Relaxed point defects in XeIF7 (I4/m)

Each is one defect in a periodic cell, named by the atoms that it adds and removes. Nearby atoms may have rearranged, and its site needn't be the most stable one. Unless it was free, the lattice is the bulk crystal's, which may come from another functional.

Xe in place of one F atom (F55I8Xe9, charge -1), loosely relaxed in r2SCAN+rVV10:
72
Lattice="-7.4675 -7.4675 0 7.4675 -7.4675 0 0 0 10.6399" pbc="T T T"
Xe -1.423 -11.056 0.021
F 5.917 -6.831 0
F 3.827 -11.093 1.326
F 3.443 -3.712 1.461
I 0.11 -7.472 2.122
I 0.039 -0.102 2.245
F 0.515 -9.311 2.391
F -1.716 -7.942 2.43
F 5.676 -8.005 2.492
F 1.969 -7.035 2.531
F -0.443 -5.645 2.526
F 0.467 -1.935 2.496
F -0.428 -13.247 2.659
F -5.627 -7.121 2.661
F -3.249 -5.51 2.78
F 1.986 -11.634 2.859
F 3.309 -9.358 2.871
F 4.21 -5.5 2.877
F -1.853 -3.243 2.857
F -2.1 -10.647 2.956
F -4.358 -9.404 3.013
F 1.797 -4.308 3.038
I -3.671 -3.701 3.168
I 3.599 -3.748 3.294
F 0.084 -7.536 3.988
F -0.025 -0.211 4.084
F -1.894 -12.012 5.327
Xe -0.006 -11.141 5.315
F 1.897 -10.331 5.304
F -2.88 -9.355 5.331
F 4.603 -9.36 5.318
Xe -3.683 -7.454 5.312
Xe 3.71 -7.485 5.314
F 2.882 -5.591 5.336
F -4.496 -5.541 5.301
F -1.945 -4.585 5.311
Xe -0.053 -3.751 5.317
F 1.833 -2.888 5.336
F -0.102 -0.152 6.495
F 0.086 -7.557 6.576
I -3.674 -3.695 7.45
I 3.6 -3.74 7.386
F 1.795 -4.291 7.65
F -2.096 -10.649 7.719
F -4.351 -9.39 7.655
F 1.982 -11.631 7.751
F 3.302 -9.357 7.758
F -3.257 -5.509 7.824
F 4.195 -5.495 7.807
F -1.856 -3.24 7.774
F -5.667 -7.091 7.869
F -0.461 -13.21 7.957
F 1.955 -7.041 8.049
F -0.45 -5.651 7.994
F 0.445 -1.897 8.046
F 5.646 -7.98 8.119
F -1.729 -7.943 8.13
F 0.504 -9.31 8.185
I 0.01 -0.071 8.334
I 0.097 -7.471 8.44
F 3.451 -3.69 9.218
F 3.822 -11.102 9.292
Xe 1.579 -12.706 10.618
F -5.26 -8.829 10.639
F -0.491 -8.285 10.605
F 2.029 -8.248 10.63
Xe -3.493 -7.727 10.624
Xe 3.921 -7.499 10.632
F -2.009 -6.282 10.595
F 0.931 -5.664 10.596
Xe 0.117 -3.768 10.62
F -0.684 -1.856 10.602

Xe in place of one F atom (F55I8Xe9, charge +2, atomic moments summing to 0.9 μB), loosely relaxed in r2SCAN+rVV10:
72
Lattice="-7.4675 -7.4675 0 7.4675 -7.4675 0 0 0 10.6399" pbc="T T T"
Xe -0.048 -11.108 0.034
F -0.838 -9.232 0.055
F 1.743 -8.307 0.106
Xe 3.62 -7.512 0.168
F 5.571 -6.68 0.218
F 3.864 -11.044 1.24
F -3.643 -11.277 1.274
I -7.397 -7.48 1.453
F 0.75 -1.658 2.041
F -5.713 -6.976 2.099
I -0.049 -7.471 2.221
F -1.877 -7.957 2.416
F -0.346 -13.433 2.472
F 6.133 -8.102 2.516
F -0.537 -5.649 2.46
F 1.952 -11.61 2.647
F 0.416 -9.257 2.648
F -3.286 -5.521 2.627
F 1.73 -6.994 2.675
F 1.98 -4.265 2.743
F -1.832 -10.917 2.812
F 3.324 -9.348 2.843
F 4.244 -5.707 2.75
F -4.091 -9.503 2.918
F -1.867 -3.265 2.903
I 3.81 -3.889 3.11
I -3.709 -3.718 3.069
F -0.204 -7.408 4.064
Xe -6.286 -8.031 4.921
F -2.345 -9.202 5.235
Xe -3.128 -7.335 5.245
F -4.21 -5.581 5.226
F -1.783 -4.836 5.319
Xe 0.141 -4.143 5.33
F 2.072 -3.357 5.32
F -1.946 -11.943 5.432
Xe -0.011 -11.212 5.402
F 1.941 -10.531 5.377
F 4.504 -9.55 5.413
Xe 3.699 -7.632 5.4
F 2.966 -5.713 5.423
F 0.105 -7.458 6.556
F 6.689 -7.07 6.592
F -4.287 -9.261 7.48
I 3.679 -11.228 7.599
I -3.818 -11.109 7.675
F -6.093 -6.816 7.769
F -3.339 -5.604 7.846
F 0.086 -1.575 7.764
F -1.962 -3.316 7.865
F 1.869 -11.686 7.963
F -2.021 -10.597 7.998
F 3.219 -9.435 7.99
F -1.78 -7.91 7.994
F -0.462 -5.652 8.047
F 1.812 -4.016 7.988
F 0.474 -9.272 8.108
F 1.843 -6.983 8.155
F -0.785 -12.945 8.342
F 5.309 -7.818 8.352
I 0.022 -7.455 8.401
I 7.127 -7.312 8.388
F 4.023 -5.326 8.445
F -3.944 -10.627 9.446
F -3.723 -3.831 9.435
F -5.737 -8.149 10.327
Xe -3.748 -7.408 10.42
F -1.853 -6.67 10.515
F 0.736 -13.078 10.632
F 0.725 -5.643 10.569
Xe -0.067 -3.762 10.563
F -0.874 -1.797 10.555

I in place of one Xe atom (F56I9Xe7, charge +1), loosely relaxed in r2SCAN+rVV10:
72
Lattice="-7.4675 -7.4675 0 7.4675 -7.4675 0 0 0 10.6399" pbc="T T T"
F 0.724 -5.654 0.02
I 0.611 -11.069 0.885
F -3.711 -11.145 1.364
F -3.62 -3.756 1.406
I -0.006 -7.26 2.083
F 0.447 -9.263 2.237
I -0.038 -0.107 2.152
F -5.7 -7.037 2.449
F 1.815 -6.846 2.371
F 0.471 -1.915 2.39
F 5.616 -8.039 2.467
F -1.777 -7.802 2.488
F -0.485 -5.514 2.504
F -0.512 -13.247 2.565
F 1.916 -11.726 2.786
F -1.918 -10.653 2.907
F 3.213 -9.423 2.85
F -4.219 -9.35 2.884
F -3.185 -5.525 2.938
F 4.222 -5.498 2.864
F 1.926 -4.174 2.865
F -1.899 -3.198 2.97
I -3.735 -11.161 3.205
I -3.669 -3.721 3.255
F 0.114 -7.47 3.898
F -0.008 -0.199 3.987
F 1.903 -10.469 5.315
F 4.49 -9.415 5.286
Xe 3.715 -7.478 5.339
F -1.943 -4.509 5.34
F -1.937 -12.029 5.396
Xe -0.025 -11.257 5.363
F -2.967 -9.369 5.397
Xe -3.758 -7.459 5.363
F 2.938 -5.568 5.378
F -4.552 -5.539 5.351
Xe -0.011 -3.721 5.396
F 1.897 -2.941 5.419
F 0 -7.345 6.431
F 7.443 -7.449 6.48
I 3.703 -11.205 7.611
I 3.714 -3.732 7.611
F 0.493 -9.254 7.826
F -1.946 -10.721 7.905
F -4.227 -9.381 7.927
F 3.263 -9.387 7.933
F -1.798 -7.944 7.946
F -3.294 -5.55 7.933
F 4.181 -5.542 7.947
F -1.943 -3.276 7.907
F -0.512 -13.097 7.978
F 1.897 -11.645 7.983
F 5.623 -7.927 7.991
F -5.694 -6.96 8.019
F 1.821 -6.978 7.991
F 1.899 -4.198 7.959
F 0.441 -1.776 8.025
F -0.48 -5.656 8.081
I 0.016 -7.478 8.268
I 7.423 -7.43 8.321
F -3.741 -11.184 9.454
F -3.728 -3.731 9.461
F -0.518 -10.193 10.294
F 0.747 -12.69 10.532
F -0.824 -1.809 10.532
F -5.691 -8.167 10.55
F 1.742 -8.185 10.579
Xe -3.723 -7.565 10.565
Xe 3.698 -7.417 10.579
F -1.725 -6.948 10.573
F 5.627 -6.707 10.595
Xe -0.025 -3.711 10.565

I in place of one Xe atom (F56I9Xe7, charge -1), loosely relaxed in r2SCAN+rVV10:
72
Lattice="-7.4675 -7.4675 0 7.4675 -7.4675 0 0 0 10.6399" pbc="T T T"
Xe 3.734 -7.474 -0.001
Xe -0.025 -3.744 0.002
F -3.69 -3.757 1.317
F 3.679 -3.697 1.312
I 0.007 -14.876 2.135
I -0.014 -7.529 2.139
F -0.496 -5.699 2.434
F 0.488 -1.774 2.424
F -1.831 -7.987 2.471
F 5.666 -7.912 2.49
F 1.796 -7.028 2.486
F -5.643 -6.95 2.459
F -0.481 -13.108 2.575
F 0.473 -9.298 2.577
F -1.968 -10.712 2.846
F 3.286 -9.394 2.818
F 4.175 -5.535 2.803
F 1.881 -4.211 2.842
F -1.888 -3.255 2.845
F 1.961 -11.686 2.854
F -4.25 -9.379 2.86
F -3.227 -5.553 2.855
I -3.708 -3.736 3.157
I 3.701 -3.728 3.151
F -7.419 -7.494 3.989
F -0.045 -7.445 3.993
F -1.907 -12.016 5.315
Xe 0 -11.202 5.32
F 1.903 -10.38 5.322
F -2.935 -9.375 5.33
F 4.544 -9.369 5.34
Xe -3.757 -7.474 5.328
Xe 3.741 -7.462 5.323
F -4.538 -5.559 5.327
F 2.904 -5.567 5.33
F -1.904 -4.549 5.334
Xe 0.006 -3.754 5.333
F 1.906 -2.937 5.339
F -7.394 -7.523 6.582
F -0.076 -7.404 6.586
I -3.708 -3.738 7.523
I 3.706 -3.731 7.523
F 1.958 -11.686 7.812
F -1.959 -10.715 7.802
F -4.237 -9.385 7.827
F -3.232 -5.554 7.82
F -1.892 -3.259 7.845
F 3.283 -9.396 7.862
F 4.184 -5.542 7.855
F 1.892 -4.212 7.859
F -0.463 -13.117 7.954
F 0.461 -9.281 7.953
F -1.839 -7.971 8.128
F 5.674 -7.91 8.071
F -5.631 -6.96 8.124
F 1.79 -7.019 8.076
F -0.498 -5.686 8.181
F 0.492 -1.78 8.171
I 0.016 -14.879 8.433
I -0.018 -7.52 8.438
F -3.701 -3.76 9.362
F 3.713 -3.716 9.362
F 0.668 -13.252 10.604
I -0.005 -11.203 10.611
F -0.679 -9.152 10.601
F -5.62 -8.347 10.622
F 1.82 -8.253 10.595
Xe -3.743 -7.476 10.624
F 5.65 -6.692 10.599
F -1.864 -6.605 10.635
F 0.832 -5.63 10.638
F -0.851 -1.844 10.629

I in place of one Xe atom (F56I9Xe7, charge +2, atomic moments summing to 0.8 μB), loosely relaxed in r2SCAN+rVV10:
72
Lattice="-7.4675 -7.4675 0 7.4675 -7.4675 0 0 0 10.6399" pbc="T T T"
F 0.874 -12.661 0.008
F 0.684 -5.713 0.036
I 0.575 -11.151 1.1
F -3.658 -11.235 1.333
F 3.666 -11.168 1.461
I 0.016 -7.196 2.061
I -0.004 -0.1 2.094
F 0.419 -9.377 2.174
F -0.48 -13.104 2.278
F 1.831 -6.753 2.297
F 5.653 -8.003 2.43
F -5.676 -7.014 2.385
F -1.746 -7.711 2.52
F -0.452 -5.479 2.512
F 0.49 -1.855 2.516
F -1.787 -10.738 2.783
F -4.096 -9.376 2.802
F 1.768 -11.722 2.869
F 3.152 -9.377 2.921
F 4.268 -5.54 2.883
F -3.166 -5.439 2.936
F 2.003 -4.149 2.903
F -1.97 -3.115 2.934
I -3.645 -11.185 3.169
I 3.779 -11.132 3.321
F 0.217 -7.517 3.85
F -0.039 -14.857 3.912
F -2.003 -4.424 5.248
F 4.429 -9.431 5.252
Xe -3.775 -7.453 5.35
Xe 3.685 -7.465 5.344
F -4.561 -5.525 5.326
F -1.951 -11.989 5.431
F 1.898 -10.454 5.404
F -2.976 -9.359 5.351
F 2.943 -5.55 5.384
Xe -0.043 -3.659 5.38
F 1.869 -2.926 5.42
Xe -0.036 -11.212 5.451
F 0.01 -7.398 6.406
F -0.039 -14.885 6.453
I 3.679 -11.217 7.635
I 3.698 -3.731 7.629
F -4.251 -9.381 7.932
F 3.239 -9.394 7.921
F 0.456 -9.276 7.886
F -1.81 -7.932 7.923
F 1.877 -4.208 7.925
F -1.967 -3.283 7.917
F -0.517 -13.106 8.021
F 1.875 -11.656 8.02
F -1.973 -10.718 7.988
F 5.613 -7.941 7.977
F -5.7 -6.972 8.022
F 1.816 -7.001 7.98
F -0.481 -5.655 8.009
F -3.311 -5.554 7.98
F 4.164 -5.54 7.966
F 0.428 -1.791 7.956
I 0.003 -7.474 8.243
I 7.417 -7.451 8.293
F 3.72 -11.18 9.489
F 3.654 -3.715 9.471
F -0.557 -10.405 10.458
Xe 3.744 -7.551 10.544
Xe -0.013 -3.74 10.542
F 1.796 -8.349 10.607
F -5.671 -8.21 10.558
Xe -3.693 -7.626 10.569
F -1.681 -7.035 10.584
F 5.655 -6.784 10.557
F -0.721 -1.81 10.552

I in place of one F atom (F55I9Xe8, charge +2), loosely relaxed in r2SCAN+rVV10:
72
Lattice="-7.4675 -7.4675 0 7.4675 -7.4675 0 0 0 10.6399" pbc="T T T"
Xe 0.026 -3.776 0.013
Xe 0.046 -10.923 0.107
F 1.82 -8.24 0.107
F -0.695 -1.79 0.082
Xe 3.734 -7.547 0.187
F -1.125 -9.188 0.318
F 5.766 -6.892 0.318
F -3.644 -11.252 1.263
F -5.7 -6.249 1.33
F 3.535 -11.015 1.37
I 7.347 -7.56 2.091
I -0.105 -7.378 2.305
F -0.623 -13.245 2.391
F -0.58 -5.544 2.466
F -1.927 -7.817 2.612
F 1.711 -6.916 2.631
F 0.332 -1.858 2.574
F -4.238 -9.39 2.705
F -3.407 -5.459 2.733
F 1.922 -4.191 2.67
F 0.356 -9.169 2.753
F -2.04 -3.191 2.815
F -1.921 -10.747 2.851
F 5.776 -7.942 2.931
F 4.172 -5.565 2.866
F 1.804 -11.587 2.955
F 3.174 -9.314 3.001
I 3.714 -3.73 3.103
I 3.639 -11.146 3.222
F -6.669 -7.238 3.646
F -0.153 -7.237 4.136
Xe 0.015 -3.857 5.239
F 1.918 -3.061 5.226
F -2.933 -9.379 5.252
Xe -3.649 -7.448 5.336
F -1.956 -4.551 5.33
F -1.975 -12.016 5.408
F 2.845 -5.593 5.408
F -4.478 -5.529 5.412
Xe -0.066 -11.24 5.473
F 4.374 -9.46 5.507
Xe 3.573 -7.498 5.452
F 1.884 -10.509 5.594
F 7.07 -7.604 6.405
F 0.209 -7.418 6.585
I -3.589 -3.665 7.477
F -5.818 -7.137 7.631
I 3.712 -3.767 7.568
F -1.823 -3.172 7.585
F -4.247 -9.405 7.8
F 1.893 -4.227 7.835
F 0.37 -1.959 7.835
F 3.227 -9.412 7.887
F -1.743 -7.903 7.938
F -3.133 -5.47 7.878
F -1.96 -10.741 7.975
F 4.18 -5.561 7.976
F -0.557 -13.269 8.06
F 0.498 -9.253 8.142
F -0.428 -5.613 8.064
F 5.527 -8.059 8.212
I -0.097 -0.173 8.22
F 1.977 -11.838 8.266
F 1.876 -6.977 8.263
I 0.033 -7.418 8.413
F -3.383 -3.593 9.324
F 3.633 -3.695 9.41
I 1.928 -12.895 10.153
F -1.84 -6.825 10.539
F -5.476 -8.743 10.56
Xe -3.541 -7.997 10.552
F 0.775 -5.678 10.626

I in place of one F atom (F55I9Xe8, charge -2), loosely relaxed in r2SCAN+rVV10:
72
Lattice="-7.4675 -7.4675 0 7.4675 -7.4675 0 0 0 10.6399" pbc="T T T"
Xe -3.7 -8.074 0.009
F 1.483 -5.141 0.002
Xe -0.032 -3.738 0.007
F -1.564 -2.367 0.002
F 3.749 -11.043 1.377
F 3.749 -3.749 1.353
I -0.029 -7.425 2.079
I -0.045 -0.073 2.221
F 5.555 -7.995 2.352
F 0.419 -9.272 2.496
F -1.849 -7.828 2.475
F 1.828 -6.962 2.457
F -0.452 -5.606 2.484
F -0.455 -13.143 2.599
F 0.365 -1.898 2.562
F -5.722 -7.21 2.833
F -3.278 -5.476 2.811
F 1.926 -11.639 2.873
F -1.913 -10.713 2.861
F -4.221 -9.433 2.923
F 4.251 -5.573 2.851
F 1.95 -4.235 2.876
F -1.92 -3.216 2.931
F 3.224 -9.335 2.956
I 3.734 -11.147 3.21
I 3.758 -3.769 3.191
F -0.013 -7.424 3.962
F 7.181 -7.596 4.068
F -1.886 -12.015 5.328
Xe 0.013 -11.185 5.315
F 1.91 -10.357 5.328
F -2.85 -9.362 5.336
F 4.566 -9.366 5.345
Xe -3.672 -7.464 5.313
Xe 3.755 -7.457 5.343
F -4.511 -5.565 5.324
F 2.932 -5.56 5.347
F -1.892 -4.601 5.338
Xe 0.018 -3.801 5.336
F 1.912 -2.96 5.347
F 7.193 -7.626 6.516
F -0.032 -7.397 6.644
I 3.736 -11.149 7.469
I 3.762 -3.771 7.505
F 3.221 -9.339 7.737
F -5.711 -7.214 7.746
F 1.924 -11.64 7.782
F -1.906 -10.719 7.819
F -4.211 -9.437 7.78
F 4.256 -5.577 7.841
F 1.955 -4.233 7.828
F -1.92 -3.225 7.767
F -0.444 -13.149 7.938
F -3.285 -5.48 7.868
F 0.374 -1.902 8.045
F 0.413 -9.259 8.078
F -1.857 -7.82 8.139
F 1.82 -6.951 8.143
F -0.456 -5.595 8.14
F 5.567 -7.998 8.24
I -0.032 -0.072 8.363
I -0.037 -7.418 8.527
F -3.699 -11.225 9.344
F 3.738 -11.049 9.302
Xe 0.17 -10.999 10.584
F -0.895 -8.941 10.617
F 1.864 -8.21 10.614
Xe 3.743 -7.364 10.621
F 5.667 -6.563 10.612
F -0.863 -6.484 10.624
I -5.638 -5.736 10.623
F 0.583 -0.923 10.605

I in place of one F atom (F55I9Xe8, charge +1, atomic moments summing to 0.9 μB), loosely relaxed in r2SCAN+rVV10:
72
Lattice="-7.4675 -7.4675 0 7.4675 -7.4675 0 0 0 10.6399" pbc="T T T"
F 1.393 -8.259 0.115
Xe 0.055 -10.978 0.222
Xe 3.682 -7.632 0.235
F -1.266 -9.355 0.494
F 6.818 -7.1 1.026
F -3.612 -11.072 1.241
F -5.522 -6.145 1.328
F 3.524 -11.053 1.428
F 0.108 -2.008 2.083
I -0.15 -7.355 2.276
F -0.603 -5.503 2.282
F -1.994 -7.764 2.571
F 1.948 -4.188 2.598
F 1.644 -6.879 2.66
I 0.193 -0.212 2.655
F -4.319 -9.329 2.767
F -3.401 -5.453 2.846
F 4.246 -5.474 2.755
F -2.062 -3.186 2.849
F -1.924 -10.669 2.898
F 0.294 -9.099 2.9
F 1.793 -11.582 3.027
F 3.135 -9.313 3.012
I -3.759 -11.148 3.076
F 5.918 -8.021 3.101
I 3.633 -11.125 3.279
F -0.268 -13.46 3.392
F -0.277 -7.067 4.095
F 0.521 -0.831 4.411
Xe 0.001 -3.899 5.14
F 1.916 -3.11 5.144
F -1.958 -4.592 5.232
F -2.924 -9.333 5.29
F 2.898 -5.558 5.279
F -1.98 -11.933 5.424
F 4.429 -9.415 5.427
Xe 3.641 -7.463 5.356
Xe -3.682 -7.421 5.365
Xe -0.07 -11.161 5.52
F -4.461 -5.484 5.452
F 1.875 -10.436 5.626
F 0.251 -7.68 6.529
F 6.94 -6.979 6.462
F 0.267 -1.681 7.292
I 3.666 -3.748 7.483
I -3.624 -3.625 7.494
F -1.825 -3.165 7.528
F -5.869 -6.927 7.609
F 1.846 -4.247 7.689
F -4.339 -9.398 7.764
F 3.254 -9.337 7.81
F -0.401 -5.735 7.816
F 4.157 -5.544 7.813
F -1.721 -7.984 7.899
F -3.15 -5.42 7.95
F -2.03 -10.709 7.964
F 5.495 -7.947 8.108
F 2 -11.706 8.214
F 0.511 -9.354 8.239
I 7.327 -7.537 8.166
F 1.899 -7.039 8.156
I 0.077 -7.498 8.356
F -0.623 -13.178 8.524
F 3.527 -3.752 9.323
F -3.365 -3.462 9.314
F -0.786 -1.912 10.041
I 2.014 -12.837 10.206
Xe -0.001 -3.812 10.285
F -5.459 -8.769 10.392
Xe -3.54 -8.026 10.416
F -1.802 -6.907 10.472
F 0.745 -5.722 10.458

F in place of one Xe atom (F57I8Xe7, charge -1), loosely relaxed in r2SCAN+rVV10:
72
Lattice="-7.4675 -7.4675 0 7.4675 -7.4675 0 0 0 10.6399" pbc="T T T"
F 0.751 -5.63 0.01
Xe -0.086 -3.726 0.014
F -0.911 -1.839 0.007
F -3.737 -11.151 1.316
F 3.753 -11.159 1.323
I -0.005 -14.838 2.07
I 0.01 -7.445 2.197
F -0.419 -13.005 2.309
F -5.626 -6.962 2.317
F 0.473 -9.258 2.468
F 1.824 -6.966 2.501
F 0.469 -1.744 2.524
F -1.796 -7.918 2.563
F 5.62 -7.801 2.555
F -0.471 -5.637 2.556
F 1.939 -11.65 2.846
F -1.929 -10.671 2.844
F -4.215 -9.349 2.845
F -3.242 -5.512 2.839
F 4.214 -5.498 2.831
F 1.926 -4.184 2.838
F -1.917 -3.21 2.849
F 3.245 -9.359 2.856
I -3.731 -11.16 3.16
I 3.738 -11.17 3.165
F 0.081 -14.72 3.933
F 0.048 -7.468 4.042
F -1.906 -12.012 5.331
Xe 0.007 -11.214 5.337
F 1.908 -10.392 5.342
F -2.942 -9.342 5.331
Xe -3.77 -7.438 5.331
Xe 3.77 -7.433 5.326
F -4.554 -5.527 5.34
F 2.93 -5.537 5.345
F -1.887 -4.495 5.348
Xe 0.013 -3.663 5.326
F 1.928 -2.88 5.347
F 4.56 -9.347 5.351
F 0.074 -7.416 6.541
F 0.079 -14.746 6.654
I -3.728 -11.17 7.527
I 3.739 -11.175 7.546
F -1.924 -10.674 7.818
F -4.209 -9.356 7.822
F 1.939 -11.651 7.859
F 3.253 -9.365 7.858
F -3.243 -5.52 7.868
F 4.218 -5.503 7.87
F 1.931 -4.18 7.881
F -1.916 -3.223 7.87
F -1.78 -7.906 7.979
F 5.62 -7.81 8.037
F 0.482 -9.242 8.074
F 1.832 -6.953 8.099
F -0.46 -5.622 8.064
F 0.466 -1.752 8.09
F -0.419 -13.011 8.25
F -5.63 -6.967 8.258
I 0.02 -7.436 8.385
I -0.008 -14.841 8.521
F 3.747 -11.174 9.387
F -3.709 -11.141 9.37
F 0.669 -13.898 10.608
F -0.443 -10.949 10.617
F -1.002 -9.643 10.602
F -5.479 -8.803 10.613
F 1.695 -8.211 10.622
Xe -3.686 -7.855 10.59
Xe 3.643 -7.427 10.62
F -1.764 -6.962 10.603
F 5.541 -6.681 10.634

F in place of one Xe atom (F57I8Xe7, charge -2, atomic moments summing to 0.9 μB), loosely relaxed in r2SCAN+rVV10:
72
Lattice="-7.4675 -7.4675 0 7.4675 -7.4675 0 0 0 10.6399" pbc="T T T"
F -5.314 -8.842 0.014
Xe -3.739 -7.508 0.029
F -2.107 -6.224 0.022
Xe 0.047 -3.744 0.005
F -3.718 -3.732 1.319
F 3.73 -3.729 1.327
I -0.007 -14.871 2.067
I -0.001 -7.514 2.104
F -0.436 -13.039 2.227
F 0.453 -9.314 2.436
F -5.652 -6.972 2.419
F -1.816 -7.949 2.48
F 5.607 -7.842 2.483
F 1.843 -7.045 2.466
F -0.468 -5.672 2.501
F 0.458 -1.753 2.639
F 1.933 -11.682 2.847
F 3.251 -9.393 2.846
F 4.222 -5.535 2.849
F 1.92 -4.214 2.849
F -1.917 -3.246 2.846
F -1.93 -10.715 2.875
F -4.206 -9.38 2.854
F -3.256 -5.548 2.851
I -3.732 -11.195 3.164
I -3.734 -3.735 3.157
F -0.025 -14.68 3.936
F 0.017 -7.522 3.975
F -1.905 -12.037 5.346
Xe 0.002 -11.231 5.347
F 1.907 -10.412 5.342
F 4.553 -9.381 5.348
Xe -3.742 -7.464 5.336
Xe 3.764 -7.466 5.315
F -4.556 -5.56 5.343
F 2.929 -5.569 5.35
Xe 0 -3.734 5.34
F -2.931 -9.37 5.351
F -1.908 -4.545 5.354
F 1.906 -2.925 5.355
F 0.024 -14.754 6.619
F -0.033 -7.445 6.6
I -3.737 -3.741 7.55
I -3.73 -11.194 7.55
F 1.929 -11.686 7.849
F -1.929 -10.719 7.836
F -4.201 -9.381 7.862
F 3.246 -9.399 7.86
F -3.263 -5.553 7.857
F 4.219 -5.537 7.863
F 1.925 -4.214 7.88
F -1.925 -3.252 7.879
F 5.618 -7.854 8.035
F 0.474 -1.779 8.002
F 0.439 -9.296 8.058
F -1.827 -7.93 8.122
F 1.835 -7.033 8.07
F -5.639 -6.99 8.164
F -0.48 -5.653 8.161
F -0.423 -13.05 8.263
I -0.001 -14.879 8.495
I -0.004 -7.507 8.47
F -3.728 -11.195 9.387
F -3.734 -3.742 9.387
F 0.74 -14.027 10.588
F -0.391 -10.545 10.565
F -0.802 -8.549 10.595
F 1.805 -8.287 10.597
Xe 3.726 -7.531 10.6
F 5.614 -6.714 10.589
F 0.845 -5.646 10.637
F -0.824 -1.86 10.625

F in place of one I atom (F57I7Xe8, charge -2), loosely relaxed in r2SCAN+rVV10:
72
Lattice="-7.4675 -7.4675 0 7.4675 -7.4675 0 0 0 10.6399" pbc="T T T"
F -0.789 -9.392 0.096
Xe 3.756 -7.463 0.111
F -1.889 -6.641 0.104
F -0.882 -1.842 0.085
F 1.836 -8.311 0.15
F 0.783 -5.63 0.162
Xe -0.036 -3.693 0.161
F 3.807 -4.018 1.161
F 3.712 -11.213 1.258
F -5.718 -7.063 2.123
I -0.025 -7.504 2.242
F -0.361 -13.225 2.349
F -4.14 -9.521 2.432
F 0.485 -9.305 2.545
F -1.865 -10.83 2.627
F -1.826 -8.011 2.556
F -7.397 -7.432 2.588
F 1.768 -6.996 2.611
F -0.526 -5.709 2.612
F 3.339 -9.308 2.738
F 1.966 -4.268 2.701
F -1.84 -3.34 2.679
F 1.938 -11.569 2.846
F -3.335 -5.549 2.823
F 4.236 -5.632 2.858
F 0.532 -1.652 2.898
F 5.892 -7.809 3.048
I 3.789 -3.797 2.999
I -3.695 -3.705 3.123
F -0.042 -7.538 4.092
F -6.185 -6.399 4.9
Xe -4.67 -7.722 4.961
F -3.147 -9.228 5.075
F -1.942 -11.894 5.244
Xe -0.095 -10.89 5.239
F -4.336 -4.636 5.242
F -1.827 -4.599 5.233
Xe 0.063 -3.834 5.232
F 2.03 -3.141 5.247
F 1.65 -9.831 5.251
F 4.654 -9.405 5.335
Xe 3.83 -7.515 5.3
F 2.979 -5.619 5.307
F 0.011 -7.457 6.745
F -0.251 -0.25 6.662
I -3.726 -11.205 7.439
I -3.761 -3.789 7.377
F 1.862 -11.697 7.607
F -3.372 -5.64 7.616
F -4.213 -9.394 7.739
F -1.919 -10.726 7.808
F 3.218 -9.423 7.826
F 4.198 -5.547 7.806
F 1.933 -4.216 7.771
F -1.909 -3.41 7.851
F -5.796 -7.079 7.974
F -0.595 -13.252 8.065
F 0.492 -9.275 8.235
F 0.416 -1.919 8.234
F 5.55 -8.071 8.314
F -1.797 -7.979 8.253
F 1.801 -6.965 8.276
F -0.506 -5.678 8.277
I -0.087 -0.099 8.498
I 0 -7.478 8.593
F -3.855 -3.908 9.238
F -3.746 -11.178 9.285
F 0.932 -13.138 10.357
F -5.615 -8.401 10.384
Xe 0.063 -11.309 10.589
Xe -3.8 -7.495 10.624
F 5.616 -6.63 10.623

Te in place of one I atom (F56I7TeXe8, charge -1), loosely relaxed in r2SCAN+rVV10:
72
Lattice="-7.4675 -7.4675 0 7.4675 -7.4675 0 0 0 10.6399" pbc="T T T"
Xe 0.01 -11.205 0.03
Xe -3.738 -7.479 0.046
Xe 3.737 -7.477 0.041
F -0.85 -1.864 0.002
F -0.833 -9.289 0.053
F 1.814 -8.293 0.051
F -1.814 -6.651 0.065
F 0.835 -5.647 0.079
Xe -0.006 -3.731 0.079
F -3.737 -3.743 1.22
F 3.73 -3.737 1.221
I 0.002 -7.474 2.217
Te 0 -14.933 2.32
F 0.463 -9.287 2.544
F -1.81 -7.937 2.552
F -5.563 -7.041 2.646
F 1.813 -7.013 2.553
F -0.461 -5.664 2.562
F -0.425 -13.033 2.662
F 1.934 -11.683 2.747
F -1.931 -10.695 2.739
F -4.211 -9.403 2.735
F 3.226 -9.404 2.743
F 5.57 -7.897 2.662
F 4.218 -5.537 2.731
F -1.931 -3.255 2.726
F 0.432 -1.9 2.653
F -3.221 -5.537 2.752
F 1.936 -4.246 2.756
I -3.73 -3.736 3.069
I 3.738 -3.737 3.07
F 0.003 -7.481 4.066
F -7.455 -7.47 4.211
Xe -3.799 -7.471 5.24
Xe 3.813 -7.458 5.225
Xe -0.013 -3.645 5.244
F -1.913 -12.002 5.26
Xe 0.004 -11.23 5.255
F 1.912 -10.406 5.265
F -2.973 -9.379 5.26
F 4.562 -9.384 5.25
F -4.569 -5.553 5.252
F 2.965 -5.562 5.255
F -1.908 -4.498 5.256
F 1.914 -2.898 5.256
F 0.001 -7.458 6.673
F -0.004 -0.009 6.703
I -3.734 -3.738 7.443
I 3.732 -3.735 7.445
F 1.923 -11.68 7.767
F -1.926 -10.725 7.778
F -4.21 -9.394 7.778
F 3.257 -9.393 7.767
F -3.256 -5.548 7.767
F 4.206 -5.547 7.773
F 1.921 -4.214 7.767
F -1.924 -3.263 7.778
F -0.502 -13.132 8.195
F 0.475 -9.273 8.182
F 5.659 -7.969 8.205
F -1.81 -7.938 8.186
F -5.664 -6.971 8.199
F 1.81 -6.988 8.189
F -0.474 -5.652 8.197
F 0.495 -1.81 8.21
I -0.001 -7.464 8.52
I -0.001 -0.002 8.542
F -3.738 -3.738 9.288
F 3.728 -3.74 9.291
F 0.849 -13.073 10.621
F -5.601 -8.326 10.621
F 5.6 -6.613 10.625
